Relaxed structures: amorphous Ge22As20Se58

A learned potential made each cell by melting and quenching, and DFT then relaxed it at 0 K.

A cell of the glass, with its volume free (20 As, 22 Ge and 58 Se atoms), relaxed in r2SCAN+rVV10:
100
Lattice="14.4722 0 0 0 14.4722 0 0 0 14.4722" pbc="T T T"
Se 5.126 0.333 0.053
Se 12.448 4.547 0.076
Se 7.515 7.788 0.131
Se 10.385 12.655 0.381
Ge 9.533 8.922 0.708
Se 4.596 10.665 0.667
Ge 12.825 2.282 0.779
Se 13.11 8.118 1.083
As 12.289 11.32 1.204
Se 10.657 1.91 1.711
Se 1.19 5.363 1.937
As 6.595 4.087 2.108
Ge 11.001 14.075 2.2
Ge 1.697 1.026 2.327
As 8.867 10.697 2.298
Ge 5.351 0.882 2.357
Ge 7.361 7.253 2.413
As 11.083 7.928 2.397
Se 13.2 13.246 2.432
Se 8.641 5.229 2.593
Ge 0.209 7.388 2.71
Se 14.101 2.101 2.835
Se 3.573 2.388 2.926
Se 1.957 8.986 2.927
Se 7.335 1.988 2.988
Se 5.11 6.985 3.141
As 11.143 10.316 3.185
Se 5.525 13.373 3.634
Se 1.79 13.509 3.67
Se 8.23 8.888 3.874
Se 9.738 13.515 4.15
As 5.382 4.854 4.178
Se 13.579 7.354 4.839
Se 0.35 10.96 5.047
Se 4.182 9.998 5.091
As 3.723 14.064 5.056
As 1.918 9.125 5.332
Se 1.724 4.314 5.381
Se 7.29 5.19 5.593
As 11.558 13.681 5.721
Se 12.25 4.076 5.764
Ge 14.182 5.393 6.04
Se 7.974 1.08 6.381
Ge 4.228 11.956 6.399
Se 4.721 2.56 6.761
Se 6.589 11.854 6.781
Se 11.475 11.56 6.883
Ge 13.844 11.45 7.147
As 13.03 2.312 7.208
Ge 10.021 0.28 7.384
Ge 2.967 4.023 7.415
Ge 6.076 4.39 7.448
Se 0.069 13.631 7.8
Ge 7.108 13.922 7.847
Se 4.322 5.821 8.234
Se 14.382 6.031 8.324
Se 3.207 11.701 8.537
Se 11.139 1.963 8.636
As 8.484 6.907 8.581
Se 14.41 9.753 8.715
Se 7.877 3.625 8.812
Se 10.802 6.248 8.786
Ge 14.158 3.745 8.969
Se 9.022 9.245 8.958
Se 9.085 13.319 9.033
Se 1.885 2.832 9.139
Se 5.344 0.149 9.214
As 11.151 8.433 9.761
As 5.185 12.288 9.862
Ge 0.089 13.035 10.081
As 1.039 10.812 10.583
Se 7.537 6.81 10.852
Se 12.971 3.333 10.981
Ge 7.517 4.432 11.012
Se 1.254 0.353 11.071
Se 12.457 12.682 11.168
As 4.615 9.045 11.429
As 4.786 6.653 11.856
Se 13.177 7.208 11.882
Se 4.037 12.706 11.935
As 10.731 7.431 12.029
Se 6.849 10.096 11.963
Se 5.777 3.4 12.245
Se 9.333 3.476 12.194
As 13.669 10.925 12.311
Se 8.046 0.118 12.503
Se 1.554 4.89 12.539
Ge 13.66 4.977 12.544
Se 10.511 9.597 13.117
Ge 5.763 11.705 13.286
Ge 0.484 14.363 13.271
Se 12.742 0.673 13.51
As 7.621 2.319 13.472
Ge 3.779 8.983 13.711
Se 0.762 12.077 13.823
Se 1.415 8.66 13.979
Se 4.418 6.624 14.269
Se 2.005 1.24 14.449
Ge 1.98 6.343 14.376
As 7.138 13.463 14.435

A cell of the glass, with its volume free (20 As, 22 Ge and 58 Se atoms), relaxed in r2SCAN+rVV10:
100
Lattice="14.5656 0 0 0 14.5656 0 0 0 14.5656" pbc="T T T"
Se 6.918 6.133 0.179
Ge 2.395 8.484 0.247
Se 7.951 9.816 0.447
Se 6.092 12.582 0.457
As 11.254 13.94 0.826
Se 12.008 11.686 1.149
Se 1.212 11.924 1.319
Se 5.258 1.552 1.364
Se 2.827 4.331 1.547
Se 0.369 8.517 1.48
Ge 7.92 7.754 1.625
Se 4.151 9.398 1.574
As 0.099 1.795 1.662
Se 13.255 3.673 1.848
As 2.379 13.926 2.042
Se 10.065 7.149 2.424
As 10.139 11.451 2.735
Se 9.759 13.847 2.744
Ge 2.756 10.904 2.822
As 2.124 2.508 3.003
Se 13.603 0.505 3.402
As 0.798 7.05 3.379
Se 4.045 12.828 3.383
Se 6.686 7.574 3.65
As 0.907 13.709 4.049
Ge 13.51 4.074 4.178
As 12.156 6.097 4.327
Ge 8.828 6.891 4.457
Se 13.539 8.037 4.603
As 2.755 7.911 4.69
Se 11.554 11.143 4.692
Se 7.756 11.198 4.748
Se 1.243 3.796 4.764
Se 6.486 0.484 4.855
As 1.704 10.158 4.972
Se 9.005 4.74 5.401
Se 2.067 0.448 5.75
Se 12.151 2.929 5.762
Ge 9.692 10.463 5.961
Ge 7.633 13.294 5.963
Se 4.932 3.386 6.326
Se 9.663 8.106 6.316
As 11.24 5.077 6.434
Se 3.375 11.209 6.361
Se 1.782 6.721 6.536
Se 9.756 13.949 6.685
As 5.531 1.061 7.074
Ge 2.066 13.096 7.128
Se 14.327 12.458 7.355
Se 4.686 6.813 7.615
Ge 0.964 8.776 7.655
Se 6.474 12.772 7.921
Se 13.213 7.985 8.246
Se 7.38 1.797 8.341
As 7.047 6.703 8.258
Se 9.998 11.086 8.253
Ge 4.764 4.535 8.364
Ge 8.408 14.147 8.883
Se 2.952 14.123 9.095
Se 6.774 8.832 9.321
Se 10.818 3.139 9.405
Se 2.871 3.506 9.446
Ge 13.95 13.577 9.415
Se 0 1.332 9.579
Ge 9.068 9.338 9.623
Se 6.604 4.875 9.832
Se 3.683 10.618 9.831
Se 10.048 7.099 9.864
Se 1.626 7.473 9.86
Se 11.631 13.823 9.898
Ge 12.326 1.491 10.327
As 13.926 8.108 10.489
Ge 2.552 12.501 10.786
Se 0.208 12.236 11.183
Ge 2.915 8.967 11.3
Se 13.351 5.864 11.393
Se 6.589 12.986 11.386
Se 9.001 10.602 11.635
Ge 10.129 3.092 11.667
Ge 3.023 3.802 11.788
Se 8.143 1.891 11.899
Ge 11.289 6.788 11.866
As 5.051 0.23 11.961
Se 4.745 7.763 12.178
Se 12.079 2.17 12.632
As 7.899 6.549 12.626
Se 1.726 5.598 12.734
Se 5.174 3.918 12.803
As 5.422 11.555 12.932
Se 2.306 1.858 13.032
Se 1.611 9.9 13.032
As 3.49 13.136 12.953
Se 9.955 5.157 13.089
Ge 9.039 8.812 13.181
Se 11.389 8.457 13.517
Se 9.668 13.507 13.582
As 3.602 6.516 13.898
As 8.582 0.988 14.103
Ge 6.206 0.217 14.166
Ge 3.904 2.876 14.563

A cell of the glass, with its volume free (20 As, 22 Ge and 58 Se atoms), relaxed in r2SCAN+rVV10:
100
Lattice="14.4329 0 0 0 14.4329 0 0 0 14.4329" pbc="T T T"
Ge 6.939 4.063 0.044
Se 0.409 6.17 0.247
Se 5.291 2.433 0.34
Ge 9.902 10.288 0.418
Se 6.156 6.281 0.52
Se 1.386 13.669 0.487
As 2.649 6.58 0.729
Ge 8.257 7.315 0.674
As 13.594 0.013 0.903
Ge 10.282 14.031 0.9
Se 7.911 13.809 1.163
Se 8.547 3.413 1.649
Se 13.394 11.1 1.657
Se 14.025 2.09 2.068
As 11.695 2.549 2.259
Se 12.078 4.956 2.288
Ge 0.953 12.264 2.339
Se 3.175 4.82 2.355
Se 2.724 10.735 2.416
Se 13.388 7.873 2.824
Se 9.692 10.483 2.796
Se 8.964 7.225 2.947
Se 5.762 12.037 3.044
Se 5.106 8.325 3.143
Se 11.077 13.903 3.224
Se 3.451 0.925 3.339
Ge 11.755 11.602 3.274
As 8.064 12.925 3.327
Ge 8.285 4.984 3.413
Ge 4.548 6.115 3.788
As 1.108 7.469 3.915
Se 0.218 13.304 4.377
Ge 4.923 13.815 4.352
As 1.776 9.795 4.453
Ge 11.624 5.108 4.65
Se 6.304 4.788 4.697
Se 7.006 0.613 4.807
Ge 12.699 8.514 4.981
Ge 2.031 0.177 5.123
Se 9.623 3.879 5.072
As 4.063 9.052 5.229
Se 12.245 10.842 5.453
Se 10.902 7.16 5.688
Se 13.589 4.469 5.851
Se 3.51 6.771 5.874
Se 0.2 7.73 6.147
As 13.347 2.118 6.3
Se 3.663 13.249 6.267
Se 7.041 11.612 6.393
Se 10.056 14.06 6.6
Se 1.273 1.759 6.729
Ge 7.714 13.846 6.769
Se 7.111 8.471 7.511
Se 10.616 3.246 8.05
Se 13.044 13.256 8.229
Ge 7.959 10.537 8.315
Se 10.329 10.579 8.544
Se 6.617 0.41 8.579
Ge 10.726 12.939 8.6
As 12.656 2.228 8.728
Se 6.579 4.968 8.856
Se 13.444 6.479 9.108
Se 1.789 9.322 9.054
Ge 7.615 7.046 9.313
As 13.918 10.084 9.318
As 1.911 13.271 9.362
Se 9.993 6.986 9.681
Ge 13.379 4.228 9.958
As 3.629 11.539 10.008
Ge 9.748 4.236 10.119
As 14.129 12.399 10.236
Ge 7.61 13.563 10.336
Se 7.091 11.235 10.412
Se 9.935 14.07 10.54
As 2.109 7.481 10.58
Se 4.523 2.936 10.946
Se 0.956 4.064 11.146
As 5.947 4.856 11.201
Se 2.387 0.248 11.278
As 14.173 7.039 11.353
Se 6.974 7.91 11.426
Se 13.37 9.314 11.489
Se 11.651 4.085 11.611
Ge 4.365 13.283 11.64
As 9.368 8.257 11.746
As 2.379 10.928 12.109
Se 6.45 0.009 12.175
Se 8.03 3.999 12.35
Se 3.213 8.703 12.376
Se 3.578 5.673 13.062
Se 12.882 0.952 13.22
Ge 3.718 3.321 13.201
Ge 14.351 3.902 13.459
As 10.079 6.67 13.575
Se 4.074 11.882 13.565
Se 10.787 12.226 13.809
Se 1.82 2.493 14.233
As 10.93 1.798 14.3
Se 11.434 8.491 14.408
Se 7.687 9.573 14.412

A cell of the glass, with its volume free (20 As, 22 Ge and 58 Se atoms), relaxed in r2SCAN+rVV10:
100
Lattice="14.4198 0 0 0 14.4198 0 0 0 14.4198" pbc="T T T"
Se 5.017 1.117 0.091
As 1.736 6.429 0.478
Se 13.831 5.647 0.552
As 13.75 9.153 0.628
Se 14.134 11.602 0.621
Se 4.714 10.47 1.251
Ge 9.436 12.99 1.374
As 6.425 5.633 1.612
Se 8.486 0.897 1.804
Se 1.296 8.396 1.776
As 9.573 7.879 1.918
Ge 6.464 9.072 2.049
Se 8.718 5.664 2.474
Se 12.979 1.708 2.622
As 12.32 9.723 2.581
As 2.992 13.266 2.729
Se 5.788 3.697 2.861
As 11.405 3.516 2.958
Se 5.368 7.205 3.066
Se 11.491 7.585 3.32
Se 8.412 9.538 3.309
Se 0.852 13.943 3.669
Se 4.176 0.672 3.778
Se 7.548 12.862 4.299
Se 11.503 12.974 4.342
Se 9.971 2.21 4.461
Se 13.805 10.217 4.452
As 2.819 11.546 4.537
Ge 11.91 0.854 4.555
Se 12.586 4.825 4.602
Se 4.822 10.216 4.898
Ge 2.158 1.053 4.984
Se 1.677 3.382 5.011
Ge 6.628 4.082 5.091
As 8.991 4.946 5.336
As 14.14 8.057 5.532
Ge 9.5 12.751 5.623
Ge 13.906 3.402 5.98
Se 2.093 7.765 5.953
Ge 6.361 11.638 5.984
Se 6.114 1.995 6.149
Se 8.218 7.14 6.094
Se 13.191 1.182 6.506
Se 5.118 5.364 6.496
As 9.85 10.476 6.497
Ge 3.124 12.667 6.714
Se 2.187 0.381 7.235
As 14.293 11.591 7.247
Se 9.066 14.403 7.279
As 13.377 9.33 7.532
Se 7.679 10.289 7.474
Se 5.329 13.094 7.491
As 4.629 3.262 7.554
Se 9.284 3.998 7.584
Se 13.408 4.868 7.799
As 2.008 10.962 7.981
Ge 8.487 6.123 8.219
Ge 2.164 7.625 8.333
Se 11.195 11.309 8.297
Se 2.673 5.38 9.095
Ge 10.085 13.261 9.07
Se 0.139 8.313 9.342
Se 10.167 7.39 9.351
Se 4.101 8.615 9.369
Se 6.248 3.5 9.528
Ge 0.503 4.585 9.587
As 6.384 5.941 9.602
Se 0.54 2.24 10.053
Se 2.356 12.189 10.118
Se 11.363 0.497 10.202
Se 4.325 0.999 10.822
Ge 3.317 10.228 10.937
Se 10.636 3.876 11.03
Se 8.798 12.506 11.012
Se 13.845 5.822 11.335
Ge 9.768 6.072 11.263
Se 12.719 11.425 11.276
Ge 10.511 10.289 11.416
Ge 2.269 2.067 11.64
Se 7.423 6.163 11.743
Se 5.481 10.728 11.809
Ge 5.458 3.018 12.032
Ge 9.955 14.353 12.019
Se 8.292 1.57 12.453
Se 3.173 4.005 12.535
As 2.18 7.212 12.501
Se 1.851 9.574 12.7
As 4.022 14.03 12.93
As 13.735 4.168 13.081
Se 1.738 0.358 13.202
Se 10.903 6.621 13.272
Se 4.469 7.097 13.314
As 11.217 4.194 13.363
Ge 12.298 11.812 13.537
Ge 5.273 9.294 13.661
Se 10.558 10.313 13.976
Se 11.324 14.039 13.976
Se 7.632 12.477 14.116
Ge 7.306 0.358 14.304
Se 7.423 8.503 14.319

A cell of the glass, with its volume free (20 As, 22 Ge and 58 Se atoms), relaxed in r2SCAN+rVV10:
100
Lattice="14.3544 0 0 0 14.3544 0 0 0 14.3544" pbc="T T T"
Se 12.252 2.015 0.131
Se 2.43 6.491 0.096
Ge 8.245 1.439 0.248
Ge 11.925 8.792 0.528
Se 6.689 12.267 1.078
Se 3.679 10.005 1.544
As 1.008 0.897 1.628
As 0.716 11.59 1.645
Se 13.011 12.844 1.617
Se 2.65 2.639 1.741
Ge 8.29 7.066 1.838
Ge 2.665 7.859 1.992
Se 7.538 4.877 2.214
Ge 13.723 9.6 2.326
Se 9.703 11.54 2.324
As 13.156 1.976 2.383
Se 13.713 4.315 2.538
Se 8.694 1.409 2.552
Se 10.547 7.624 2.66
Ge 6.529 0.205 2.968
Se 7.09 8.717 3.006
Se 0.721 7.813 3.285
Se 3.768 13.571 3.272
Se 4.265 6.775 3.409
Ge 9.264 9.519 3.464
Ge 1.803 12.47 3.773
Ge 12.767 12.612 3.994
As 2.969 2.06 4.055
Se 5.374 2.5 4.183
Se 12.781 10.285 4.46
Ge 9.239 12.379 4.539
Ge 13.346 4.25 4.858
As 4.292 10.253 4.934
Se 0.206 13.857 4.909
Se 2.466 4.324 5.034
Se 7.203 13.374 5.046
Se 11.025 13.799 5.066
Se 11.369 3.03 5.371
Se 8.763 5.993 5.539
As 3.601 7.866 5.478
Se 2.037 10.771 5.465
Se 9.322 10.245 5.704
Se 12.763 6.385 5.8
Se 0.701 3.307 6.2
Ge 10.846 5.127 6.345
As 5.322 3.235 6.486
Se 5.772 7.352 6.476
As 7.671 2.387 6.852
Se 5.527 10.943 6.9
Ge 8.139 4.719 7.477
Se 4.029 1.551 7.633
Se 13.079 12.01 8.022
As 5.35 8.985 8.241
Se 10.81 0.887 8.465
Se 11.515 8.455 8.482
As 9.221 11.916 8.497
Se 10.201 4.885 8.629
As 7.805 8.709 8.598
As 6.098 5.556 8.682
Ge 11.298 10.737 9.007
Se 7.507 1.702 9.119
Se 2.221 12.896 9.21
Se 1.35 9.252 9.323
Se 0.41 1.962 9.416
As 12.463 13.894 9.5
Ge 4.002 2.742 9.7
Se 2.821 4.821 9.854
Se 7.979 10.582 10.099
As 10.018 13.678 10.095
Se 7.365 6.951 10.236
Ge 0.448 11.418 10.167
Se 6.305 3.401 10.293
Se 13.416 5.376 10.52
Ge 1.603 0.275 10.62
As 12.471 8.344 10.717
Ge 0.831 3.838 10.796
As 3.987 7.904 11.418
Se 11.67 10.578 11.361
Se 3.639 1.214 11.454
As 1.482 8.163 11.489
Se 10.752 6.987 11.719
Se 4.768 10.095 11.936
Se 6.586 12.978 11.932
Se 0.056 13.963 12.34
As 12.281 5.45 12.736
Se 1.046 9.967 13.027
Se 1.186 3.549 13.111
Se 5.258 4.767 13.169
Se 8.956 3.34 13.3
As 8.233 12.13 13.509
Ge 3.215 10.717 13.623
As 4.635 7.048 13.681
Se 9.65 14.055 13.728
Ge 0.108 1.521 13.782
Se 8.199 7.16 13.836
Se 3.131 13.127 13.756
Ge 5.434 13.574 13.905
Ge 7.422 4.925 14.169
Se 5.851 1.527 14.291
Se 13.417 6.941 14.293

A cell of the glass, with its volume free (20 As, 22 Ge and 58 Se atoms), relaxed in r2SCAN+rVV10:
100
Lattice="14.3492 0 0 0 14.3492 0 0 0 14.3492" pbc="T T T"
Se 9.785 13.73 0.279
Se 0.27 9.714 0.385
Se 1.625 4.561 0.452
Se 8.719 5.893 0.502
Se 6.807 10.278 0.824
Ge 8.287 1.056 1.092
Se 13.133 13.241 1.081
As 13.866 7.565 1.304
As 5.994 8.031 1.286
Se 3.616 8.285 1.296
Ge 14.295 11.398 1.991
Se 9.748 2.627 2.237
As 6.911 13.792 2.25
As 9.327 12.547 2.328
As 4.311 0.481 2.384
Ge 1.966 3.315 2.469
Ge 9.845 6.279 2.538
Se 0.441 1.456 2.605
Se 4.301 2.833 2.588
Se 10.311 8.588 2.857
Se 11.988 5.408 2.964
As 7.636 3.496 3.246
Se 1.924 11.967 3.251
As 12.55 7.819 3.422
Ge 3.568 8.473 3.673
As 6.556 8.352 3.794
Se 10.69 13.937 3.823
Se 1.492 5.212 3.904
Se 12.953 10.752 3.859
Se 8.421 5.503 4.332
Se 5.065 10.206 4.281
Ge 6.667 0.117 4.548
Se 4.946 6.709 4.486
Se 1.369 8.3 4.571
Se 4.358 14.043 4.686
Ge 0.823 10.591 4.827
Ge 0.309 1.337 4.988
Se 7.527 2.23 5.314
Se 13.259 3.121 5.697
Ge 9.823 13.127 5.837
Se 2.409 2.043 5.9
Ge 1.123 4.015 5.91
Se 7.52 12.626 5.871
Se 13.737 13.723 5.976
Se 10.766 11.039 6.42
Se 7.893 8.6 6.917
Se 1.073 11.086 7.124
Se 10.28 3.956 7.52
Se 10.14 0.329 7.607
Se 6.879 5.111 7.66
As 1.51 8.78 7.802
Ge 12.5 0.21 7.895
Se 1.276 5.31 7.862
Ge 9.195 10.256 8.034
As 10.406 6.287 8.172
Se 13.66 7.907 8.357
As 8.036 6.918 8.693
As 13.099 2.456 8.756
Se 4.179 2.965 8.798
Se 5.329 10.186 8.808
As 12.837 10.089 9.043
Ge 7.243 11.585 9.113
Se 6.602 13.88 9.256
Se 0.869 1.497 9.4
Ge 1.968 3.601 9.423
Ge 5.312 4.94 9.434
Se 4.012 6.873 9.734
Se 12.989 13.046 9.729
Ge 10.165 3.557 9.866
As 10.588 9.723 9.995
Se 1.886 9.414 10.127
Se 7.993 2.597 10.249
Se 2.896 13.168 10.301
Ge 3.716 10.918 10.397
Se 10.755 5.765 10.526
As 10.827 12.209 10.59
Se 11.683 1.985 10.735
Se 1.257 4.723 11.389
As 13.633 10.122 11.523
Se 6.186 4.861 11.639
Se 7.943 11.478 11.599
Ge 7.101 13.814 11.589
Se 7.034 8.033 11.906
As 4.896 6.901 12.01
Se 13.408 7.74 11.989
As 8.639 1.381 12.2
Se 3.537 2.013 12.439
Ge 3.412 14.004 12.48
Se 11.736 11.319 12.609
Se 4.003 10.248 12.662
Ge 6.354 10.054 12.866
Ge 1.461 2.991 13.039
Se 5.531 13.438 13.346
As 14.288 13.647 13.33
Se 13.882 1.709 13.564
Se 12.194 5.06 13.565
Se 7.101 2.327 13.779
Ge 10.043 3.995 14.023
As 12.024 7.432 13.959
Se 2.107 13.315 14.32
